Relaxed structures: amorphous Hf58Si30Sr12 oxynitride with 43% N

A learned potential made each cell by melting and quenching, and DFT then relaxed it at 0 K.

A cell of the glass, with its volume free (Hf22N26O34Si12Sr5), relaxed in r2SCAN+rVV10:
99
Lattice="11.0016 0 0 0 11.0016 0 0 0 11.0016" pbc="T T T"
N 0.484 7.795 0.04
N 2.587 9.694 0.029
Hf 0.306 9.794 0.005
O 5.643 10.352 0.047
Sr 3.909 4.196 0.056
O 6.231 5.039 0.245
O 4.554 7.617 0.152
Si 0.928 4.415 0.421
N 1.69 2.851 0.467
Hf 9.709 6.869 0.452
Hf 2.407 7.35 0.512
N 8.225 3.251 0.679
N 10.338 4.833 0.79
Hf 7.719 9.691 0.764
Hf 9.421 1.387 1.072
O 1.991 5.454 1.082
Hf 6.261 6.819 1.074
Hf 4.198 9.639 1.345
O 7.732 0.503 1.546
N 0.212 0.083 1.649
Hf 1.8 1.352 1.773
N 9.319 8.822 1.784
N 8.347 6.333 2.031
O 3.484 0.425 2.204
O 3.059 8.222 2.242
O 6.298 8.824 2.175
Hf 8.82 4.294 2.335
Sr 5.916 1.917 2.452
N 4.376 4.028 2.675
N 9.712 2.341 2.837
Si 9.048 7.588 3.013
N 5.686 6.586 3.092
Hf 10.985 9.606 3.221
O 10.816 4.516 3.322
N 10.763 7.363 3.356
N 1.687 2.376 3.511
O 7.027 4.131 3.467
Si 5.555 4.934 3.531
Si 0.028 2.885 3.733
Si 6.396 8.018 3.787
O 5.078 0.14 3.937
Si 0.296 5.929 4.073
O 1.897 5.676 4.208
Hf 3.13 3.965 4.271
N 8.014 7.964 4.3
O 1.769 10.031 4.312
N 9.646 10.339 4.374
Hf 3.108 0.587 4.484
Sr 3.422 7.491 4.638
N 5.51 8.749 5.005
O 4.836 4.98 5.053
O 3.898 2.349 5.219
Hf 9.162 1.114 5.33
N 10.632 2.557 5.312
Si 5.526 10.392 5.345
O 10.436 5.669 5.417
N 7 0.005 5.969
Hf 8.494 9.274 5.987
O 4.117 10.868 6.182
O 1.824 1.177 6.297
O 1.876 3.831 6.3
Si 0.849 2.53 6.414
O 7.987 2.351 6.545
O 10.18 8.112 6.451
Si 10.05 6.511 6.734
Sr 0.925 9.826 6.753
N 9.707 0 6.907
Sr 6.624 4.44 6.882
O 3.036 6.509 7.089
Si 7.008 1.218 7.244
O 8.536 6.104 7.16
Hf 3.664 1.898 7.305
N 5.56 1.993 7.677
O 0.179 6.077 7.802
O 7.843 8.827 7.827
O 0.211 2.537 7.898
Hf 1.876 5.146 8.035
N 5.804 6.473 8.373
O 3.067 9.171 8.394
O 2.855 3.339 8.622
Hf 4.058 7.343 8.58
Hf 7.623 7.132 8.717
N 7.472 0.681 8.826
Hf 9.492 0.531 8.854
N 3.369 0.836 9.181
O 7.578 3.869 9.259
N 0.88 10.848 9.268
Si 2.581 10.349 9.433
Hf 1.344 2.066 9.525
Hf 5.558 0.917 9.675
O 0.726 4.38 9.742
O 2.84 6.18 9.669
O 9.119 6.06 9.754
Hf 9.513 3.988 9.995
N 10.207 2.016 10.196
O 9.32 10.347 10.544
Si 6.858 3.58 10.71
O 7.549 7.854 10.769
N 5.643 2.449 10.891

A cell of the glass, with its volume free (Hf23N26O35Si12Sr4), relaxed in r2SCAN+rVV10:
100
Lattice="10.8139 0 0 0 10.8139 0 0 0 10.8139" pbc="T T T"
N 10.103 4.536 0.03
O 7.468 5.945 0.248
N 2.916 6.499 0.425
O 9.985 9.341 0.419
O 0.746 1.126 0.519
N 2.395 3.717 0.613
N 7.515 10.703 0.553
O 5.902 1.983 0.696
Hf 7.742 8.685 0.837
N 1.791 9.175 0.755
Hf 9.598 0.442 0.869
O 3.591 1.148 0.886
N 5.083 4.372 1.027
Hf 5.419 10.753 1.196
Si 10.197 4.271 1.728
Hf 0.225 7.724 1.826
Hf 2.1 2.015 1.942
Hf 3.399 5.113 1.937
O 5.037 6.675 2.139
N 0.35 5.66 2.182
Si 2.455 9.538 2.228
N 4.12 9.442 2.307
N 8.751 3.728 2.444
N 9.156 8.064 2.429
Hf 5.671 2.935 2.559
O 0.419 3.134 2.603
N 6.662 8.776 2.701
Sr 7.674 6.031 2.785
Si 5.094 8.166 2.841
N 9.297 0.413 2.915
O 2.041 0.176 2.972
O 5.7 0.962 2.958
N 3.641 3.039 3.106
N 1.542 8.519 3.34
Hf 9.461 2.309 3.786
O 2.807 5.723 3.805
Hf 8.429 9.58 3.754
Hf 0.862 4.852 4.153
O 5.839 4.132 4.337
O 4.535 7.912 4.41
Hf 0.801 10.078 4.612
O 0.333 1.225 4.694
Sr 4.557 10.52 4.692
Hf 2.485 7.353 4.949
N 7.807 2.501 4.984
O 7.99 5.477 5.039
Hf 3.793 3.223 5.229
O 10.353 3.655 5.233
O 0.675 6.471 5.238
N 9.901 9.279 5.191
O 7.104 10.246 5.244
Si 7.255 4.07 5.273
N 2.01 3.943 5.594
O 2.175 9.284 5.944
O 2.877 1.456 5.995
Sr 5.841 6.638 6.121
Hf 0.998 2.344 6.171
Hf 7.244 1.098 6.311
N 5.327 2.009 6.577
O 9.316 0.702 6.821
O 6.812 4.304 6.865
N 4.246 4.578 6.895
N 3.134 7.189 6.974
Sr 10.41 5.366 7.097
Hf 9.264 9.45 7.111
O 8.909 7.403 7.229
O 4.454 9.617 7.289
Si 5.481 3.538 7.446
Si 2.902 8.899 7.555
Si 3.364 5.704 7.874
Hf 3.97 0.919 7.963
O 7.858 2.197 8.013
O 7.419 10.004 7.962
N 0.177 2.314 8.076
O 2.319 10.487 8.131
Si 9.424 1.672 8.188
O 6.548 7.268 8.383
O 1.902 5.202 8.517
Si 8.109 6.966 8.56
N 10.717 9.608 8.551
O 8.581 5.429 8.84
Hf 5.797 9.296 8.901
O 5.407 3.083 8.992
O 2.759 1.96 9.149
O 4.427 5.836 9.124
O 3.087 8.421 9.205
Hf 0.963 0.774 9.332
N 5.286 0.379 9.495
N 9.37 1.037 9.733
O 8.757 7.939 9.737
Si 10.361 8.566 9.797
Hf 7.172 1.52 9.926
N 0.592 7.301 10.258
O 7.714 3.375 10.391
Si 8.467 4.757 10.38
Hf 1.293 5.2 10.444
Si 2.252 7.933 10.541
Hf 4.16 2.797 10.593
Hf 5.346 6.342 10.796
N 5.838 8.43 10.789

A cell of the glass, with its volume free (Hf23N26O34Si11Sr5), relaxed in r2SCAN+rVV10:
99
Lattice="10.8206 0 0 0 10.8206 0 0 0 10.8206" pbc="T T T"
O 9.928 5.632 0.059
Hf 7.443 9.502 0.101
O 8.167 3.453 0.743
O 4.383 5.554 0.691
N 2.007 4.426 0.807
Hf 2.459 6.411 0.921
O 1.322 0.211 0.98
O 5.777 8.866 1.03
Sr 9.991 1.751 1.11
Hf 3.889 3.477 1.086
O 7.102 6.325 1.073
Si 4.12 8.942 1.208
O 9.098 9.986 1.204
Hf 8.839 5.358 1.523
O 0.792 7.363 1.506
O 3.631 10.279 1.955
Hf 6.736 2.904 2.262
Si 1.37 4.073 2.341
Hf 5.527 6.283 2.318
O 4.978 1.862 2.379
N 3.848 7.663 2.389
O 10.532 3.961 2.451
N 2.435 2.768 2.665
Hf 1.949 0.15 3.023
N 5.206 4.296 2.993
O 1.735 5.516 3.179
O 9.286 6.524 3.168
Sr 5.682 10.46 3.187
O 0.034 0.826 3.322
O 7.676 1.243 3.306
Hf 9.078 10.39 3.327
N 7.871 4.149 3.433
Hf 0.39 7.405 3.44
O 7.556 9.137 3.403
N 1.716 9.006 3.614
Si 3.225 8.299 3.919
Hf 3.896 2.562 4.064
N 6.131 6.869 4.238
N 9.952 8.787 4.33
Hf 9.602 4.525 4.506
Hf 8.017 7.651 4.759
N 2.558 1.042 4.858
Hf 6.424 4.925 4.933
N 4.22 9.31 4.853
O 0.723 3.641 4.959
O 3.181 6.959 4.965
O 5.394 1.144 5.085
O 0.167 6.234 5.136
Hf 2.065 5.181 5.326
N 9.313 0.245 5.407
Hf 0.158 1.72 5.449
Hf 7.576 1.537 5.568
N 3.642 3.917 5.581
N 9.195 2.892 5.807
N 8.4 5.73 5.806
Si 10.203 9.648 5.776
Hf 3.988 0.133 6.02
Hf 4.92 7.582 6.136
O 6.776 8.61 6.218
N 6.564 3.275 6.307
O 9.225 8.531 6.687
N 0.762 9.858 6.693
N 5.532 5.767 6.802
Hf 10.422 6.565 7.117
Hf 4.731 3.851 7.238
N 1.533 5.794 7.249
N 7.256 0.354 7.381
O 0.521 1.616 7.401
Hf 8.203 4.056 7.365
Si 6.57 9.618 7.54
N 4.858 9.6 7.577
O 4.507 1.826 7.913
Si 0.498 0.096 8.001
O 9.805 5.042 8.038
O 3.623 7.402 8.042
Si 9.096 8.93 8.333
Si 2.674 6.102 8.425
O 3.659 4.832 8.749
N 9.653 10.545 8.735
Si 8.169 0.804 8.793
O 10.16 7.813 8.817
N 7.464 8.76 8.876
N 8.331 2.48 8.959
Hf 3.375 9.275 8.966
O 7.175 4.667 9.152
N 1.788 10.643 9.155
Sr 0.58 4.263 9.549
Sr 5.751 6.418 9.542
Hf 5.127 1.279 9.711
O 1.872 6.516 9.78
Si 7.339 3.339 10.093
N 7.13 0.439 10.178
O 0.631 2.033 10.182
O 4.454 10.301 10.22
Si 1.828 1.015 10.455
O 3.275 1.827 10.639
N 5.804 2.946 10.807
O 3.288 8.252 10.785
Sr 0.294 8.95 10.77

A cell of the glass, with its volume free (Hf22N26O34Si12Sr5), relaxed in r2SCAN+rVV10:
99
Lattice="10.8212 0 0 0 10.8212 0 0 0 10.8212" pbc="T T T"
Hf 3.427 2.434 0.058
O 10.005 3.637 0.119
Sr 1.049 9.714 0.058
Si 6.583 7.496 0.253
N 5.033 0.62 0.588
O 8.224 1.328 0.707
Hf 6.38 2.399 0.877
Hf 10.221 1.802 0.986
O 7.286 4.126 1.256
O 5.346 7.112 1.293
O 4.513 3.455 1.431
N 1.18 5.206 1.387
N 7.865 7.602 1.403
O 1.786 1.891 1.478
Si 9.428 6.941 1.546
O 2.749 7.294 1.944
O 10.138 10.734 1.883
N 0.001 7.865 2.013
O 2.114 9.862 2.149
Si 1.22 6.683 2.168
O 9.353 5.615 2.576
O 6.892 9.907 2.573
Hf 5.136 0.246 2.651
N 6.563 1.695 2.828
Si 2.962 8.675 2.828
Hf 8.308 0.484 2.892
Hf 6.426 7.966 2.867
N 9.802 2.474 2.95
Hf 0.055 4.293 2.975
Sr 3.774 5.105 2.992
Si 2.122 1.768 3.154
N 4.567 8.999 3.276
Hf 0.372 9.685 3.499
N 3.655 1.208 3.679
Sr 7.668 3.861 3.71
O 1.189 6.056 3.737
N 2.006 3.392 3.789
O 6.303 5.867 3.819
N 1.026 0.733 4.026
O 9.089 9.608 3.995
N 2.135 8.437 4.306
O 8.412 1.192 4.931
O 6.85 8.035 4.905
Hf 10.492 1.891 5.007
N 10.636 3.978 5.119
Si 6.147 6.573 5.274
O 4.475 6.68 5.273
Si 1.512 3.814 5.409
Hf 4.05 8.894 5.373
Hf 0.953 7.065 5.489
O 9.753 6.892 5.585
Hf 3.44 1.243 5.713
Hf 8.894 8.692 5.765
N 0.072 9.261 5.805
O 5.333 10.634 5.815
O 7.517 3.252 6.263
N 2.179 5.106 6.322
N 1.714 2.334 6.387
N 2.891 10.261 6.441
Si 8.156 1.76 6.47
O 6.803 6.084 6.65
Si 1.386 9.517 6.8
O 4.442 2.486 6.93
N 9.711 1.566 7.086
Sr 9.401 4.841 7.114
N 2.142 7.932 7.051
Hf 3.594 6.38 7.167
N 4.954 8.226 7.24
Si 6.181 10.452 7.217
N 7.527 9.396 7.302
O 6.947 1.142 7.456
Hf 6.061 3.317 7.997
Hf 2.834 3.482 7.991
N 4.627 4.841 8.035
O 8.748 7.063 8.219
Hf 6.74 7.584 8.205
Hf 0.59 1.514 8.266
O 1.212 10.206 8.279
Hf 3.464 9.021 8.411
O 0.663 3.531 8.591
O 5.129 10.587 8.574
O 7.894 3.858 8.848
O 0.379 6.335 8.768
O 2.604 1.733 9.095
O 3.621 7.013 9.208
Si 9.94 7.238 9.337
Sr 8.521 10.553 9.51
O 10.063 8.78 9.679
N 5.336 2.971 9.849
N 6.61 6.233 9.921
O 10.672 0.936 10.023
N 2.757 4.254 10.046
Hf 4.532 5.332 10.014
N 6.322 8.924 10.139
Hf 0.682 4.871 10.226
O 3.571 9.574 10.319
Si 5.119 10.161 10.287
Hf 8.176 4.834 10.516
N 9.677 6.279 10.746

A cell of the glass, with its volume free (Hf23N26O35Si12Sr4), relaxed in r2SCAN+rVV10:
100
Lattice="11.0517 0 0 0 11.0517 0 0 0 11.0517" pbc="T T T"
O 8.758 6.897 0.084
Si 1.644 10.784 0.085
O 3.53 2.321 0.438
Hf 5.124 3.711 0.517
Hf 7.493 0.849 0.669
Si 9.287 5.487 0.736
O 10.865 2.368 1.355
O 8.043 4.66 1.383
N 3.486 7.046 1.549
O 6.651 7.911 1.458
Sr 9.945 8.698 1.487
N 2.308 0.015 1.619
N 6.093 2.066 1.593
Hf 1.599 6.229 1.634
Hf 4.453 0.867 1.655
Hf 1.826 2.319 1.72
N 4.768 9.788 1.672
N 7.773 10.253 1.677
O 10.449 5.945 1.815
O 1.868 4.262 1.944
Hf 5.367 6.401 1.993
Si 6.447 9.374 2.198
O 8.448 1.787 2.318
N 5.282 4.379 2.501
O 1.127 8.036 2.592
Hf 7.229 3.467 2.735
Hf 2.746 9.19 2.8
O 3.587 2.111 3.015
Hf 10.132 2.253 3.217
O 10.498 0.268 3.707
N 1.239 2.13 3.831
O 9.16 3.922 3.752
O 6.443 9.375 3.842
N 6.082 6.489 3.923
Si 2.853 2.651 4.413
Sr 10.85 5.781 4.384
O 3.965 8.862 4.448
N 2.04 10.417 4.373
Si 0.885 0.538 4.476
O 9.421 7.954 4.457
Hf 5.106 4.798 4.628
O 6.727 3.547 4.737
Sr 8.518 10.411 4.731
N 3.072 4.279 4.826
Hf 5.628 7.936 5.179
N 3.613 1.639 5.621
Hf 3.533 10.54 5.745
Hf 8.472 3.826 5.754
N 9 1.813 5.943
O 4.488 6.341 5.913
Si 8.954 7.507 5.932
O 10.753 3.663 5.984
O 0.529 0.898 6.064
N 8.891 5.843 6.246
O 1.284 6.593 6.239
O 7.507 8.318 6.262
Si 10.614 2.155 6.58
Hf 2.873 5.427 6.703
O 4.966 3.858 6.938
Si 3.871 2.559 7.02
O 10.166 8.1 6.973
O 4.995 9.222 6.977
O 2.549 10.256 7.337
O 8.742 10.545 7.372
O 2.535 3.462 7.498
Si 0.445 7.237 7.524
N 7.828 3.656 7.846
Hf 7.043 9.667 7.904
Hf 8.357 1.528 7.979
N 6.531 0.568 8.175
Sr 0.06 10.329 8.175
N 10.489 1.92 8.269
Hf 8.863 5.374 8.33
N 3.435 6.644 8.305
O 1.337 8.308 8.329
N 4.059 1.636 8.437
N 10.914 5.978 8.441
Hf 3.42 8.687 8.377
Hf 5.911 4.506 8.699
N 7.069 6.197 8.708
Si 5.473 1.231 9.272
Hf 2.728 2.772 9.536
O 7.622 9.079 9.63
O 1.028 3.784 9.726
O 6.117 2.702 9.906
N 3.946 4.324 9.857
Si 0.387 5.309 9.864
N 4.846 8.37 10.015
O 8.746 1.467 10.23
Hf 10.503 2.479 10.254
Hf 3.631 6.337 10.327
O 2.942 10.02 10.312
Hf 6.886 7.367 10.389
O 1.365 1.329 10.541
N 9.909 4.588 10.451
N 5.359 0.241 10.697
N 1.522 6.222 10.717
Si 4.559 9.764 10.93
O 0.275 10.021 10.862
N 5.673 5.692 11.044

A cell of the glass, with its volume free (Hf23N26O34Si11Sr5), relaxed in r2SCAN+rVV10:
99
Lattice="10.9816 0 0 0 10.9816 0 0 0 10.9816" pbc="T T T"
N 3.29 2.587 0.043
O 4.759 0.475 0.52
O 10.864 4.521 0.48
Hf 7.722 8.527 0.504
O 9.751 9.183 0.501
O 0.671 7.188 0.881
Hf 1.663 3.415 0.991
Hf 10.474 0.1 1.057
O 1.044 1.458 1.068
O 7.536 10.576 1.138
O 3.665 7.911 1.282
Sr 5.539 3.037 1.485
N 8.404 6.871 1.505
O 2.83 10.604 1.768
Hf 10.062 5.931 1.867
Hf 4.638 9.732 1.851
O 6.195 8.249 1.982
O 0.264 9.689 2.535
O 9.55 0.99 2.551
O 6.45 5.123 2.831
Sr 2.327 6.89 2.836
N 1.98 3.919 2.87
Hf 7.774 0.182 3.1
Hf 7.175 6.976 3.124
O 7.024 2.238 3.269
O 5.697 10.823 3.265
N 9.504 4.685 3.361
N 10.674 7.141 3.551
Si 10.294 8.859 3.595
O 4.062 2.254 3.737
N 8.585 9.229 3.689
Sr 10.682 2.641 3.874
O 3.741 8.897 3.901
Sr 2.039 10.767 4.06
Si 2.822 3.26 4.2
Hf 7.376 4.056 4.261
Si 9.845 5.944 4.538
Hf 5.403 1.18 4.869
N 8.217 6.3 4.877
O 6.026 7.985 4.975
O 1.797 2.283 5.102
N 10.755 9.577 5.073
O 3.384 4.44 5.182
N 7.786 0.508 5.341
Si 4.649 8.879 5.269
O 8.939 3.079 5.504
O 6.018 5.078 5.459
N 6.426 2.714 5.842
Hf 8.732 9.765 5.832
N 10.59 5.576 6.013
N 4.843 10.393 5.987
Si 7.886 1.962 6.234
Hf 6.904 6.668 6.321
O 3.811 7.89 6.381
Si 0.376 9.752 6.616
N 4.103 1.732 6.659
Hf 4.854 3.855 6.709
Sr 2.036 5.875 6.652
O 1.747 10.646 6.789
Hf 9.73 4.086 7.191
Hf 2.12 2.06 7.304
O 0.064 2.567 7.282
N 0.809 8.25 7.342
N 8.283 8.166 7.276
N 10.017 10.521 7.361
Si 4.682 0.313 7.484
Hf 10.095 7.106 7.714
O 8.231 5.43 7.785
N 5.299 6.001 7.762
Si 4.533 7.512 7.838
N 8.359 2.248 7.905
N 2.885 3.869 7.936
O 5.799 8.591 7.878
N 6.071 0.678 8.402
O 10.95 5.15 8.462
Hf 10.281 1.095 8.586
N 5.751 3.498 8.606
Si 7.285 8.479 8.646
Hf 2.15 9.295 8.646
O 3.635 10.707 8.691
Si 6.808 2.182 8.768
O 1.368 1.218 9.071
N 3.408 7.655 9.093
Hf 6.613 5.335 9.247
O 7.767 9.721 9.568
Hf 3.853 4.027 9.736
N 10.513 7.44 9.654
N 7.035 7.291 9.857
Hf 0.69 5.796 10.166
Hf 6.407 0.095 10.405
O 9.707 0.909 10.429
O 7.018 2.055 10.421
N 1.225 9.711 10.436
O 2.422 5.098 10.833
N 5.219 5.302 10.752
Hf 4.721 7.316 10.76
Si 0.116 8.468 10.866
O 5.514 9.219 10.878
Hf 2.698 0.589 10.967
